Relaxed structures from a DFT study of these cases:
- an O vacancy with added Cl near the interface of amorphous SiO2 on amorphous InGaZnO4
- an O vacancy near the interface of amorphous SiO2 on amorphous InGaZnO4

They can include metastable forms and reference structures, such as a clean host or a free molecule. Learned potentials proposed many of the starting structures, and made any amorphous part.

A periodic cell (ClGa20In20O149Si35Zn20, charge +1), relaxed in r2SCAN:
245
Lattice="11 0 0 0 11 0 0 0 26.3236" pbc="T T T"
Si 9.309 10.096 0.099
O 4.739 10.302 0.079
O 7.618 9.987 0.184
O 9.77 0.566 0.417
O 6.719 1.907 0.424
Zn 0.463 5.808 0.538
O 1.547 7.503 0.511
Zn 8.838 2.156 0.577
O 4.643 3.772 0.574
Ga 6.271 0.172 0.731
O 2.158 2.536 0.714
O 2.083 10.445 0.816
In 5.406 5.813 0.921
O 9.56 6.049 0.971
O 6.642 7.485 1.147
O 9.997 9.066 1.179
In 8.635 7.582 1.885
Ga 0.905 8.76 1.876
Zn 3.005 3.901 1.96
O 9.03 3.285 2.123
In 1.896 1.046 2.179
O 1.071 4.775 2.167
O 6.049 10.81 2.5
O 4.292 5.438 2.676
Zn 4.618 9.406 2.68
Ga 10.672 3.667 2.803
O 2.71 8.488 2.818
O 10.951 7.536 3.092
O 5.972 2.881 3.16
O 0.711 10.274 3.152
O 0.427 2.064 3.27
O 3.515 10.964 3.32
O 3.138 2.551 3.422
Zn 7.836 2.559 3.408
Zn 3.666 7.02 3.717
O 8.133 8.561 3.65
Ga 5.534 4.543 3.797
Zn 0.8 5.951 3.841
Zn 7.438 10.329 3.822
O 6.994 5.666 3.908
In 5.038 1.234 4.021
Ga 2.252 9.878 4.114
O 8.528 0.91 4.17
O 5.119 8.262 4.269
O 10.311 4.618 4.415
In 10.615 0.659 4.593
Zn 6.827 7.443 4.839
In 9.929 8.24 4.78
O 2.393 6.208 4.938
Ga 2.533 2.241 5.147
O 6.225 10.922 5.291
O 1.693 0.599 5.389
In 8.367 4.966 5.377
O 4.745 4.62 5.456
O 7.259 3.189 5.571
O 2.599 9.097 5.697
O 10.136 9.996 5.771
O 4.215 1.865 5.928
O 8.579 6.985 5.864
Zn 5.075 9.363 5.957
O 1.788 3.636 6.106
O 0.182 7.131 6.108
O 10.116 1.929 6.232
Zn 10.846 3.73 6.172
In 7.927 1.254 6.295
Ga 3.108 4.979 6.288
Ga 1.929 7.549 6.389
Ga 5.587 3.514 6.751
O 6.181 7.97 6.975
In 2.002 10.579 7.244
O 9.488 4.803 7.258
O 3.119 6.511 7.399
Ga 9.957 6.686 7.459
O 6.138 1.862 7.592
O 4.242 10.117 7.57
Ga 4.558 0.936 7.704
O 6.542 4.895 7.699
Zn 9.914 9.978 7.698
O 3.897 3.978 7.813
O 7.891 10.67 7.836
Ga 7.455 8.81 8.007
Zn 5.343 6.495 8.087
Zn 10.485 1.807 8.237
O 1.532 8.738 8.15
O 2.808 1.27 8.309
O 8.583 2.224 8.341
O 9.203 8.217 8.254
O 0.296 0.075 8.435
Ga 2.538 3.057 8.626
Ga 7.922 3.974 8.596
O 0.324 6.234 8.754
O 0.703 3.291 8.896
Ga 7.095 1.17 9.207
In 2.188 7.163 9.29
Ga 10.753 4.74 9.615
O 4.394 7.471 9.588
O 5.166 0.576 9.661
In 4.824 9.499 9.717
O 8.908 4.941 9.848
O 6.857 8.829 9.762
O 6.823 3.033 9.927
Zn 0.919 9.691 9.965
O 3.328 2.935 10.394
Zn 5.167 3.705 10.578
O 2.901 10.012 10.738
O 7.743 0.486 10.809
Cl 3.067 5.455 10.753
O 6.159 5.628 10.752
O 10.345 10.276 10.883
In 3.286 0.982 10.962
In 8.415 9.458 11.023
O 1.353 8.023 11.114
Ga 7.944 5.703 11.263
O 9.757 2.438 11.389
O 0.311 4.883 11.379
Ga 4.912 6.745 11.443
Zn 1.78 3.584 11.638
O 8.869 7.232 11.711
Ga 10.592 0.865 11.808
In 7.734 2.363 11.788
O 1.322 1.621 11.901
O 4.826 8.479 12.085
O 5.661 2.528 12.288
In 0.224 6.831 12.394
Zn 10.09 3.915 12.649
O 7.861 4.407 12.614
In 2.712 8.874 12.751
O 7.654 9.443 12.995
O 3.585 1.103 13.086
O 4.609 5.606 13.11
O 9.969 0.065 13.416
O 2.232 6.788 13.4
Si 5.095 1.53 13.522
O 2.428 4.055 13.457
O 5.948 0.146 13.561
Zn 8.564 7.807 13.638
Ga 5.805 9.182 13.578
O 10.2 5.565 13.72
O 10.456 8.382 13.653
O 1.404 10.181 13.741
Zn 7.937 0.137 13.936
In 6.122 4.184 13.946
Si 3.123 5.49 13.883
In 1.85 1.967 14.055
O 8.199 2.048 14.071
O 10.816 2.706 14.077
Si 10.866 9.877 14.124
O 6.618 7.657 14.406
O 4.1 9.2 14.507
O 5.19 2.521 14.759
Si 9.479 2.53 14.99
Si 9.766 5.455 15.269
O 3.415 5.54 15.475
O 8.662 6.656 15.501
O 9.095 4.011 15.556
O 6.414 5.246 15.604
Si 7 6.707 15.676
O 10.388 9.996 15.69
O 2.088 2.014 16.023
Si 4.068 9.68 16.078
O 9.793 1.527 16.213
O 0.066 5.667 16.17
O 5.416 10.569 16.229
O 7.922 10.778 16.399
O 2.761 10.522 16.478
Si 9.54 10.987 16.643
Si 3.594 5.061 17.016
O 4.416 3.694 17.078
O 6.632 7.41 17.071
O 4.214 8.463 17.113
Si 6.533 0.156 17.224
Si 2.475 0.979 17.172
O 6.327 1.748 17.407
O 2.105 4.898 17.656
Si 0.604 5.491 17.672
O 4.443 6.09 17.947
Si 5.235 7.486 17.897
O 3.805 1.377 18.026
Si 4.981 2.491 17.968
O 1.277 0.866 18.248
O 9.916 10.738 18.178
O 0.6 6.989 18.293
O 10.589 4.543 18.507
O 6.498 10.463 18.683
Si 10.91 0.684 19.062
O 10.08 2.057 19.271
O 5.711 8.049 19.348
O 5.375 3.063 19.437
O 2.621 8.113 19.609
Si 1.184 7.374 19.736
Si 10.337 3.563 19.77
Si 5.878 9.585 19.893
O 4.359 9.978 20.315
O 3.118 3.949 20.424
O 0.229 0.014 20.484
O 0.189 8.377 20.521
O 1.385 6.009 20.563
O 0.649 3.503 20.697
Si 4.7 3.833 20.675
O 9.101 4.097 20.693
O 5.224 5.361 20.855
Si 3.346 8.847 20.868
Si 1.788 4.548 21.092
O 6.741 9.769 21.237
Si 0.613 9.714 21.349
O 2.193 9.613 21.703
O 4.059 7.683 21.761
O 4.961 3.013 22.041
Si 5.012 6.412 22.067
Si 8.82 3.957 22.281
O 6.489 6.947 22.398
O 7.539 3.025 22.546
O 1.942 4.703 22.687
O 10.846 9.791 22.747
O 8.9 8.03 22.844
Si 6.762 10.359 22.768
O 6.076 0.822 22.862
Si 6.107 2.42 23.005
O 10.164 3.416 22.994
O 8.542 5.401 23.03
O 8.344 10.6 23.086
Si 7.851 6.875 23.219
O 4.384 5.578 23.338
Si 9.436 9.463 23.414
O 6.095 9.36 23.828
Si 2.934 5.064 23.894
O 5.771 2.868 24.53
Si 10.574 3.436 24.564
O 2.361 6.347 24.725
O 0.747 2.353 24.808
O 2.986 3.701 24.787
O 7.565 6.92 24.827
O 9.676 9.409 25.002
O 2.994 0.928 25.135
O 2.829 9.095 25.076
O 10.908 4.929 25.155
O 9.136 3.17 25.309
Si 2.253 2.379 25.42
In 8.706 5.264 25.622
In 6.186 8.459 25.632
Si 2.752 7.582 25.702
Si 3.143 10.48 25.902
Si 5.945 3.22 26.097
O 4.304 7.292 26.187
O 6.878 4.557 26.313

A periodic cell (ClGa20In20O149Si35Zn20, charge +1), relaxed in r2SCAN:
245
Lattice="11 0 0 0 11 0 0 0 26.3236" pbc="T T T"
Si 9.311 10.093 0.103
O 4.745 10.294 0.062
O 7.62 9.972 0.182
O 9.762 0.562 0.441
O 6.718 1.899 0.425
Zn 0.452 5.8 0.539
O 1.542 7.493 0.503
Zn 8.84 2.159 0.584
O 4.642 3.761 0.571
Ga 6.275 0.159 0.723
O 2.164 2.519 0.712
O 2.091 10.431 0.808
In 5.395 5.803 0.917
O 9.547 6.048 0.957
O 6.607 7.492 1.153
O 9.996 9.055 1.179
In 8.609 7.582 1.85
Ga 0.909 8.741 1.868
Zn 2.998 3.887 1.958
O 9.032 3.297 2.13
In 1.903 1.025 2.177
O 1.067 4.759 2.16
O 6.058 10.777 2.491
O 4.293 5.417 2.68
Zn 4.636 9.365 2.685
Ga 10.684 3.642 2.808
O 2.745 8.461 2.807
O 10.981 7.509 3.083
O 0.727 10.242 3.14
O 0.411 2.025 3.242
O 5.971 2.851 3.163
O 3.525 10.941 3.311
Zn 7.84 2.542 3.397
O 3.111 2.55 3.433
O 8.139 8.536 3.631
Zn 3.667 6.996 3.74
Ga 5.531 4.515 3.792
Zn 0.816 5.928 3.842
Zn 7.455 10.303 3.813
O 6.997 5.626 3.901
In 5.062 1.186 4.005
Ga 2.266 9.843 4.104
O 8.537 0.892 4.155
O 5.135 8.225 4.296
O 10.373 4.558 4.455
In 10.624 0.637 4.587
Zn 6.84 7.406 4.839
In 9.935 8.213 4.754
O 2.406 6.149 4.944
Ga 2.563 2.202 5.164
In 8.412 4.947 5.344
O 6.249 10.878 5.288
O 1.7 0.57 5.361
O 4.751 4.582 5.469
O 7.29 3.177 5.561
O 2.579 9.034 5.682
O 8.571 6.966 5.833
O 10.163 9.964 5.752
O 4.258 1.845 5.883
Zn 5.107 9.304 5.985
O 0.155 7.08 6.084
O 10.118 1.897 6.244
In 7.939 1.228 6.276
O 1.874 3.555 6.287
Zn 10.872 3.693 6.25
Ga 3.152 4.986 6.309
Ga 1.886 7.511 6.43
Ga 5.665 3.513 6.724
O 6.219 7.951 7.049
In 1.991 10.515 7.212
O 9.474 4.797 7.254
O 2.968 6.408 7.453
Ga 9.947 6.676 7.462
Ga 4.546 0.933 7.642
O 6.155 1.836 7.556
O 4.258 10.105 7.55
O 6.588 4.896 7.695
Zn 9.958 9.926 7.677
O 7.949 10.699 7.818
O 4.015 3.859 7.933
Ga 7.473 8.879 8.006
O 2.768 1.24 8.121
O 1.508 8.695 8.125
O 9.194 8.207 8.248
Zn 10.425 1.73 8.271
O 0.303 0.039 8.441
O 8.566 2.238 8.378
Ga 2.392 2.99 8.418
Zn 5.706 6.562 8.451
Ga 7.967 3.998 8.586
O 0.593 3.284 8.798
O 0.293 6.244 8.775
Ga 7.065 1.213 9.199
In 2.177 7.146 9.325
O 5.105 0.658 9.627
Ga 10.756 4.736 9.624
O 4.33 7.561 9.596
O 6.841 8.951 9.746
In 4.786 9.568 9.708
Zn 4.904 3.592 9.802
O 6.718 3.125 9.879
O 8.922 4.933 9.871
Zn 0.916 9.728 9.996
O 3.109 2.859 10.244
O 6.31 6.071 10.49
Cl 3.242 5.383 10.682
O 2.868 10.066 10.742
O 7.698 0.568 10.805
O 10.334 10.349 10.898
In 8.401 9.546 11.018
In 3.279 1.018 11.057
O 1.352 8.039 11.105
Ga 7.97 5.81 11.228
O 9.698 2.482 11.42
O 0.362 4.905 11.366
Ga 4.944 6.817 11.437
Zn 1.82 3.618 11.616
In 7.642 2.483 11.746
O 8.958 7.295 11.7
Ga 10.565 0.924 11.859
O 1.294 1.667 11.969
O 4.808 8.55 12.095
O 5.621 2.47 12.307
In 0.184 6.872 12.378
O 7.731 4.515 12.548
Zn 10.134 3.927 12.642
In 2.708 8.899 12.768
O 7.642 9.487 12.97
O 4.632 5.696 13.078
O 3.567 1.083 13.155
O 9.955 0.087 13.447
O 2.474 4.087 13.432
O 2.225 6.809 13.362
Si 5.089 1.531 13.566
Zn 8.558 7.866 13.628
Ga 5.79 9.214 13.597
O 5.936 0.144 13.653
O 10.172 5.57 13.697
O 10.454 8.4 13.691
O 1.394 10.192 13.747
Si 3.14 5.537 13.849
Zn 7.927 0.196 13.905
In 6.057 4.197 13.903
In 1.849 2.03 14.088
O 8.187 2.11 14.053
O 10.808 2.742 14.103
Si 10.861 9.899 14.149
O 6.624 7.69 14.38
O 4.082 9.199 14.536
O 5.158 2.547 14.787
Si 9.454 2.566 14.995
Si 9.746 5.482 15.255
O 3.435 5.566 15.444
O 8.648 6.683 15.488
O 9.078 4.044 15.569
O 6.397 5.267 15.558
Si 6.984 6.724 15.648
O 10.395 10.027 15.715
O 2.064 2.055 16.056
Si 4.043 9.697 16.099
O 9.757 1.555 16.216
O 0.051 5.702 16.15
O 5.395 10.573 16.266
O 7.91 10.787 16.409
O 2.741 10.554 16.486
Si 9.523 0.014 16.651
Si 3.595 5.082 16.991
O 6.601 7.434 17.037
O 4.41 3.713 17.074
O 4.175 8.483 17.14
Si 6.525 0.168 17.235
Si 2.461 1.007 17.191
O 6.319 1.761 17.409
O 2.099 4.924 17.614
Si 0.598 5.514 17.649
O 4.437 6.102 17.936
Si 5.22 7.503 17.889
O 3.796 1.403 18.038
Si 4.976 2.511 17.963
O 9.899 10.767 18.188
O 1.269 0.887 18.272
O 0.601 7.004 18.287
O 10.591 4.561 18.493
O 6.504 10.482 18.7
Si 10.894 0.707 19.073
O 10.064 2.081 19.276
O 5.715 8.056 19.338
O 5.378 3.086 19.43
O 2.624 8.119 19.614
Si 1.183 7.385 19.731
Si 10.333 3.589 19.761
Si 5.882 9.589 19.894
O 4.364 9.982 20.322
O 3.116 3.962 20.414
O 0.208 0.033 20.495
O 0.188 8.393 20.512
O 1.38 6.022 20.564
O 0.646 3.517 20.686
Si 4.699 3.846 20.668
O 9.105 4.132 20.694
O 5.219 5.374 20.856
Si 3.344 8.856 20.871
Si 1.786 4.558 21.083
O 6.746 9.761 21.241
Si 0.608 9.728 21.345
O 2.189 9.63 21.696
O 4.055 7.694 21.77
O 4.959 3.023 22.035
Si 5.006 6.42 22.071
Si 8.82 3.967 22.279
O 6.486 6.95 22.406
O 7.538 3.034 22.534
O 1.942 4.698 22.68
O 10.846 9.79 22.747
O 6.079 0.827 22.848
Si 6.762 10.362 22.765
O 8.899 8.031 22.857
Si 6.108 2.425 22.993
O 10.161 3.417 22.991
O 8.537 5.402 23.051
O 8.342 10.601 23.093
Si 7.845 6.88 23.229
O 4.38 5.58 23.34
Si 9.437 9.467 23.417
O 6.088 9.368 23.827
Si 2.93 5.058 23.889
O 5.777 2.864 24.524
Si 10.572 3.426 24.561
O 2.348 6.34 24.716
O 0.745 2.343 24.807
O 2.982 3.696 24.784
O 7.555 6.924 24.837
O 9.689 9.42 25.005
O 2.994 0.92 25.126
O 2.829 9.086 25.066
O 10.904 4.917 25.157
O 9.133 3.157 25.307
Si 2.253 2.371 25.416
In 8.7 5.254 25.606
In 6.164 8.457 25.625
Si 2.744 7.573 25.692
Si 3.145 10.472 25.891
Si 5.945 3.212 26.092
O 4.295 7.276 26.175
O 6.877 4.55 26.314

A periodic cell (ClGa20In20O149Si35Zn20, charge +1), relaxed in HSE06:
245
Lattice="11 0 0 0 11 0 0 0 26.3236" pbc="T T T"
O 6.885 4.541 0.002
O 4.752 10.307 0
Si 9.311 10.084 0.066
O 7.624 9.97 0.188
O 9.77 0.559 0.325
O 6.701 1.891 0.402
Zn 8.837 2.142 0.518
O 4.641 3.777 0.534
Zn 0.47 5.808 0.478
O 1.571 7.501 0.514
Ga 6.259 0.151 0.701
O 2.162 2.491 0.663
O 2.13 10.427 0.798
In 5.413 5.796 0.922
O 9.573 6.066 0.916
O 6.66 7.453 1.097
O 10.022 9.081 1.151
In 8.651 7.606 1.788
Zn 3.009 3.859 1.917
Ga 0.932 8.754 1.875
In 1.906 1.02 2.15
O 9.045 3.282 2.055
O 1.067 4.747 2.101
O 6.022 10.77 2.465
O 4.307 5.413 2.669
Zn 4.593 9.385 2.724
Ga 10.677 3.642 2.754
O 2.72 8.472 2.851
O 5.944 2.845 3.15
O 10.972 7.537 3.08
O 0.728 10.265 3.111
O 0.406 2.03 3.204
O 3.504 10.938 3.341
O 3.093 2.511 3.37
Zn 7.83 2.622 3.355
O 8.146 8.574 3.533
Zn 0.813 5.923 3.746
Zn 3.662 6.981 3.721
Ga 5.53 4.502 3.803
O 7.003 5.604 3.817
Zn 7.468 10.347 3.769
In 5.054 1.183 3.984
O 8.515 0.953 4.1
Ga 2.225 9.881 4.145
O 5.122 8.222 4.307
O 10.327 4.612 4.363
In 10.593 0.66 4.537
Zn 6.853 7.407 4.63
In 9.896 8.219 4.73
O 2.373 6.143 4.912
Ga 2.514 2.172 5.103
In 8.407 5.018 5.338
O 6.272 10.893 5.266
O 1.643 0.54 5.359
O 7.311 3.269 5.499
O 4.752 4.608 5.47
O 2.494 9.044 5.721
O 10.017 10.006 5.659
O 4.191 1.773 5.809
O 8.493 7.028 5.758
Zn 5.199 9.296 6.007
O 1.794 3.572 6.079
Zn 10.851 3.745 6.128
O 0.114 7.188 6.13
In 7.922 1.314 6.203
O 10.091 1.944 6.169
Ga 3.111 4.908 6.328
Ga 1.893 7.438 6.305
Ga 5.663 3.621 6.781
O 9.518 4.869 7.226
O 6.205 8.004 7.181
In 2.009 10.523 7.248
O 2.892 6.399 7.423
Ga 4.596 0.971 7.538
O 6.181 1.936 7.455
Ga 9.984 6.708 7.52
O 4.28 10.136 7.526
Zn 9.939 9.989 7.578
O 6.63 4.928 7.733
O 3.9 3.856 7.803
O 7.936 10.762 7.804
O 2.826 1.233 8.119
Ga 7.488 8.927 8.055
Zn 10.493 1.807 8.159
O 9.21 8.259 8.233
O 8.62 2.277 8.329
O 1.543 8.779 8.298
O 0.27 0.08 8.383
Zn 5.768 6.575 8.519
Ga 2.487 2.95 8.562
Ga 7.953 3.988 8.633
O 0.289 6.28 8.848
O 0.683 3.297 8.853
Ga 7.231 1.146 9.133
In 2.217 7.129 9.319
O 5.301 0.704 9.483
Ga 10.795 4.734 9.646
O 4.327 7.609 9.65
In 4.784 9.645 9.634
O 6.847 9.053 9.787
O 6.817 3.056 9.909
O 8.955 4.915 9.898
Zn 0.809 9.593 9.947
Zn 5.03 2.619 10.3
O 3.101 2.646 10.392
Cl 3.345 5.271 10.534
O 6.387 6.2 10.498
O 7.834 0.59 10.814
O 2.962 10.005 10.787
O 10.362 10.319 10.952
In 8.392 9.564 11.075
Ga 7.996 5.81 11.239
O 1.383 7.982 11.157
In 2.819 0.868 11.357
O 0.397 4.909 11.4
Ga 4.943 6.822 11.396
O 9.713 2.504 11.49
Zn 1.929 3.722 11.653
O 8.978 7.291 11.741
In 7.686 2.484 11.781
Ga 10.474 0.901 11.91
O 1.155 1.74 12.164
O 5.603 2.29 12.195
O 4.791 8.476 12.202
In 0.154 6.873 12.4
O 7.644 4.518 12.545
Zn 10.246 3.902 12.695
In 2.72 8.784 12.806
O 7.61 9.5 13.006
O 4.616 5.679 13.066
O 3.499 1.169 13.309
O 2.207 6.774 13.425
O 9.934 0.057 13.496
O 2.477 4.097 13.497
Si 5.075 1.528 13.556
Ga 5.771 9.187 13.649
O 5.882 0.132 13.72
O 10.126 5.561 13.72
Zn 8.55 7.882 13.66
O 1.394 10.122 13.694
O 10.44 8.38 13.75
Si 3.163 5.543 13.888
Zn 7.885 0.184 13.997
In 6.093 4.318 13.951
O 8.202 2.097 14.073
O 10.801 2.789 14.233
Si 10.876 9.879 14.167
In 1.826 2.17 14.253
O 6.674 7.714 14.47
O 4.078 9.168 14.601
O 5.252 2.629 14.686
Si 9.419 2.577 15.06
Si 9.745 5.47 15.291
O 3.499 5.556 15.469
O 9.027 4.056 15.613
O 6.416 5.316 15.635
O 8.689 6.688 15.576
Si 7.037 6.756 15.738
O 10.449 10.052 15.743
O 0.084 5.643 16.143
O 2.043 2.038 16.198
Si 4.057 9.669 16.153
O 9.721 1.557 16.267
O 5.41 10.543 16.314
O 7.925 10.762 16.426
O 2.766 10.537 16.544
Si 9.54 0.004 16.677
Si 3.644 5.069 17.015
O 4.424 3.676 17.079
O 6.65 7.46 17.122
O 4.199 8.455 17.19
Si 6.543 0.141 17.269
Si 2.479 0.964 17.288
O 6.328 1.735 17.426
O 2.141 4.937 17.617
Si 0.631 5.499 17.647
Si 5.251 7.49 17.942
Si 4.994 2.492 17.994
O 4.498 6.073 17.958
O 3.824 1.381 18.101
O 9.912 10.747 18.209
O 0.612 6.995 18.27
O 1.312 0.792 18.381
O 10.633 4.537 18.482
O 6.531 10.462 18.729
Si 10.898 0.668 19.12
O 10.102 2.063 19.268
O 5.398 3.092 19.442
O 5.724 8.044 19.392
O 2.627 8.12 19.606
Si 10.356 3.572 19.748
Si 1.194 7.376 19.716
Si 5.894 9.582 19.925
O 4.372 9.974 20.333
O 3.122 3.935 20.434
O 1.401 6.005 20.524
O 0.199 8.371 20.506
O 0.143 0.003 20.555
O 9.107 4.106 20.646
O 0.655 3.514 20.689
Si 4.704 3.832 20.685
O 5.21 5.361 20.866
Si 3.344 8.85 20.867
Si 1.794 4.554 21.082
O 6.758 9.772 21.257
Si 0.604 9.694 21.363
O 2.19 9.63 21.681
O 4.037 7.681 21.765
O 4.968 2.994 22.034
Si 4.992 6.414 22.072
Si 8.817 3.957 22.23
O 6.463 6.951 22.402
O 7.543 3.018 22.489
O 1.933 4.737 22.672
O 8.882 8.015 22.808
O 10.874 9.712 22.78
Si 6.797 10.363 22.78
O 6.109 0.821 22.88
O 10.154 3.412 22.946
Si 6.127 2.418 22.99
O 8.528 5.395 22.964
O 8.383 10.593 23.072
Si 7.842 6.857 23.189
O 4.367 5.577 23.336
Si 9.438 9.425 23.404
O 6.141 9.362 23.837
Si 2.925 5.049 23.889
O 5.806 2.888 24.508
Si 10.559 3.434 24.515
O 2.974 3.665 24.739
O 0.726 2.35 24.768
O 2.366 6.31 24.758
O 7.573 6.885 24.796
O 9.642 9.343 24.992
O 2.96 0.894 25.073
O 10.886 4.922 25.107
O 2.836 9.068 25.053
O 9.121 3.175 25.256
Si 2.233 2.346 25.373
In 8.698 5.247 25.608
In 6.197 8.434 25.612
Si 2.768 7.568 25.703
Si 3.152 10.464 25.859
Si 5.949 3.216 26.081
O 4.318 7.278 26.182

A periodic cell (ClGa20In20O149Si35Zn20, charge +1), relaxed in HSE06:
245
Lattice="11 0 0 0 11 0 0 0 26.3236" pbc="T T T"
O 4.74 10.329 0.03
Si 9.301 10.089 0.071
O 7.612 9.983 0.181
O 9.762 0.561 0.35
O 6.708 1.911 0.423
Zn 8.841 2.152 0.521
Zn 0.447 5.831 0.529
O 1.554 7.518 0.52
O 4.642 3.782 0.561
Ga 6.258 0.17 0.714
O 2.156 2.527 0.703
O 2.114 10.461 0.82
In 5.394 5.815 0.912
O 9.546 6.074 0.966
O 6.652 7.466 1.103
O 9.994 9.08 1.163
In 8.625 7.616 1.848
Ga 0.911 8.768 1.888
Zn 3 3.891 1.952
O 9.044 3.266 2.083
In 1.9 1.048 2.177
O 1.054 4.772 2.152
O 6.03 10.808 2.482
O 4.301 5.439 2.672
Zn 4.599 9.42 2.713
Ga 10.669 3.655 2.789
O 2.706 8.501 2.837
O 10.956 7.553 3.097
O 0.715 10.287 3.136
O 5.959 2.87 3.188
O 0.415 2.051 3.252
Zn 7.827 2.553 3.344
O 3.118 2.543 3.414
O 3.505 10.972 3.353
O 8.129 8.569 3.615
Zn 3.655 7.018 3.722
Ga 5.52 4.534 3.81
Zn 0.786 5.946 3.819
Zn 7.437 10.347 3.803
O 6.983 5.642 3.904
In 5.029 1.23 4.034
Ga 2.23 9.891 4.13
O 8.514 0.935 4.162
O 5.112 8.259 4.284
O 10.293 4.609 4.395
In 10.598 0.669 4.585
Zn 6.829 7.434 4.788
In 9.909 8.232 4.766
O 2.375 6.208 4.937
Ga 2.518 2.228 5.141
O 6.227 10.931 5.278
O 1.664 0.595 5.393
In 8.366 4.968 5.361
O 4.726 4.615 5.464
O 7.242 3.219 5.603
O 2.541 9.1 5.712
O 10.087 10 5.718
O 8.56 6.983 5.824
O 4.19 1.845 5.916
Zn 5.106 9.37 5.97
O 1.772 3.637 6.067
O 0.158 7.158 6.118
O 10.092 1.934 6.219
Zn 10.832 3.732 6.157
In 7.909 1.284 6.281
Ga 3.087 4.967 6.293
Ga 1.912 7.533 6.376
Ga 5.582 3.537 6.769
O 6.181 7.988 7.006
O 9.472 4.823 7.241
In 1.985 10.576 7.252
O 3.065 6.497 7.406
Ga 9.946 6.69 7.46
O 6.112 1.873 7.589
Zn 9.895 9.987 7.646
O 4.232 10.126 7.561
Ga 4.536 0.945 7.693
O 6.518 4.9 7.739
O 3.865 3.961 7.803
O 7.875 10.694 7.814
Ga 7.45 8.841 8.017
Zn 5.375 6.519 8.122
Zn 10.469 1.81 8.228
O 9.188 8.227 8.224
O 1.543 8.759 8.205
O 2.79 1.264 8.293
O 8.565 2.236 8.328
O 0.267 0.072 8.407
Ga 2.528 3.039 8.642
Ga 7.913 3.977 8.6
O 0.305 6.243 8.764
O 0.696 3.3 8.89
Ga 7.078 1.177 9.193
In 2.176 7.154 9.294
Ga 10.755 4.746 9.625
O 4.386 7.482 9.599
O 5.15 0.575 9.653
In 4.803 9.51 9.691
O 6.848 8.869 9.766
O 6.821 3.031 9.929
O 8.91 4.927 9.852
Zn 0.902 9.67 9.975
O 3.32 2.915 10.401
Zn 5.169 3.698 10.597
Cl 3.082 5.447 10.744
O 7.738 0.501 10.789
O 6.165 5.643 10.759
O 2.921 10.017 10.77
O 10.341 10.283 10.897
In 3.301 0.977 11.008
In 8.402 9.488 11.028
O 1.367 8.002 11.133
Ga 7.948 5.704 11.262
O 9.767 2.417 11.42
O 0.317 4.881 11.386
Ga 4.914 6.749 11.445
Zn 1.785 3.58 11.646
O 8.861 7.231 11.711
Ga 10.613 0.855 11.847
In 7.745 2.362 11.772
O 1.338 1.615 11.941
O 4.824 8.458 12.121
O 5.681 2.514 12.285
In 0.242 6.822 12.418
O 7.858 4.399 12.603
Zn 10.094 3.905 12.662
In 2.726 8.854 12.761
O 7.651 9.453 12.987
O 3.604 1.135 13.115
O 4.622 5.591 13.109
O 9.994 0.042 13.441
O 2.252 6.777 13.407
Si 5.123 1.539 13.533
O 2.442 4.057 13.464
O 5.957 0.149 13.583
Zn 8.566 7.811 13.629
Ga 5.813 9.181 13.592
O 10.206 5.558 13.729
O 10.456 8.362 13.667
O 1.417 10.121 13.76
In 6.15 4.197 13.946
Si 3.144 5.485 13.888
Zn 7.95 0.135 13.953
In 1.878 2.01 14.082
O 8.235 2.042 14.067
O 10.84 2.703 14.093
Si 10.88 9.848 14.144
O 6.662 7.685 14.444
O 4.123 9.204 14.526
O 5.238 2.541 14.754
Si 9.502 2.517 14.997
Si 9.782 5.443 15.28
O 3.435 5.53 15.478
O 8.689 6.642 15.524
O 9.118 3.997 15.564
O 6.435 5.262 15.592
Si 7.036 6.71 15.697
O 10.389 9.972 15.705
O 2.1 1.981 16.041
Si 4.094 9.674 16.094
O 9.813 1.508 16.213
O 0.087 5.652 16.171
O 5.432 10.572 16.253
O 7.934 10.784 16.423
O 2.786 10.501 16.509
Si 9.553 10.975 16.654
Si 3.613 5.062 17.02
O 4.422 3.688 17.088
O 6.669 7.39 17.1
O 4.254 8.45 17.113
Si 6.545 0.159 17.246
Si 2.492 0.957 17.193
O 6.333 1.748 17.433
O 2.125 4.915 17.658
Si 0.619 5.49 17.674
O 4.468 6.084 17.946
Si 5.265 7.475 17.907
O 3.815 1.374 18.042
Si 4.984 2.49 17.983
O 9.935 10.729 18.186
O 1.3 0.838 18.27
O 0.595 6.985 18.295
O 10.611 4.532 18.502
O 6.509 10.462 18.7
Si 10.927 0.67 19.071
O 10.109 2.048 19.262
O 5.366 3.065 19.449
O 5.726 8.047 19.355
O 2.612 8.117 19.604
Si 1.181 7.372 19.734
Si 10.348 3.554 19.76
Si 5.882 9.582 19.899
O 4.36 9.967 20.312
O 0.228 0.006 20.497
O 3.113 3.942 20.46
O 0.19 8.372 20.524
O 1.391 6.008 20.555
O 0.646 3.51 20.703
Si 4.696 3.826 20.691
O 9.095 4.072 20.664
O 5.22 5.351 20.865
Si 3.342 8.843 20.86
Si 1.78 4.553 21.104
O 6.738 9.777 21.241
Si 0.616 9.705 21.353
O 4.048 7.676 21.749
O 2.195 9.609 21.699
O 4.969 3.001 22.048
Si 4.998 6.409 22.065
Si 8.815 3.955 22.252
O 6.468 6.951 22.402
O 7.544 3.017 22.532
O 1.917 4.73 22.695
O 8.889 8.026 22.813
O 10.852 9.77 22.753
Si 6.774 10.361 22.769
O 6.09 0.821 22.88
Si 6.12 2.418 23.006
O 10.159 3.432 22.974
O 8.53 5.404 22.965
O 8.357 10.596 23.07
Si 7.848 6.866 23.189
O 4.361 5.584 23.333
Si 9.432 9.447 23.398
O 6.117 9.361 23.828
Si 2.918 5.073 23.897
O 5.789 2.877 24.528
Si 10.56 3.469 24.542
O 2.36 6.35 24.744
O 0.725 2.387 24.808
O 2.97 3.706 24.779
O 7.576 6.903 24.797
O 9.648 9.373 24.987
O 2.96 0.933 25.109
O 10.878 4.958 25.14
O 2.82 9.103 25.076
O 9.121 3.206 25.281
Si 2.233 2.385 25.41
In 8.693 5.278 25.633
In 6.198 8.448 25.611
Si 2.752 7.595 25.708
Si 3.142 10.495 25.886
Si 5.945 3.227 26.094
O 4.305 7.302 26.185
O 6.871 4.563 26.32
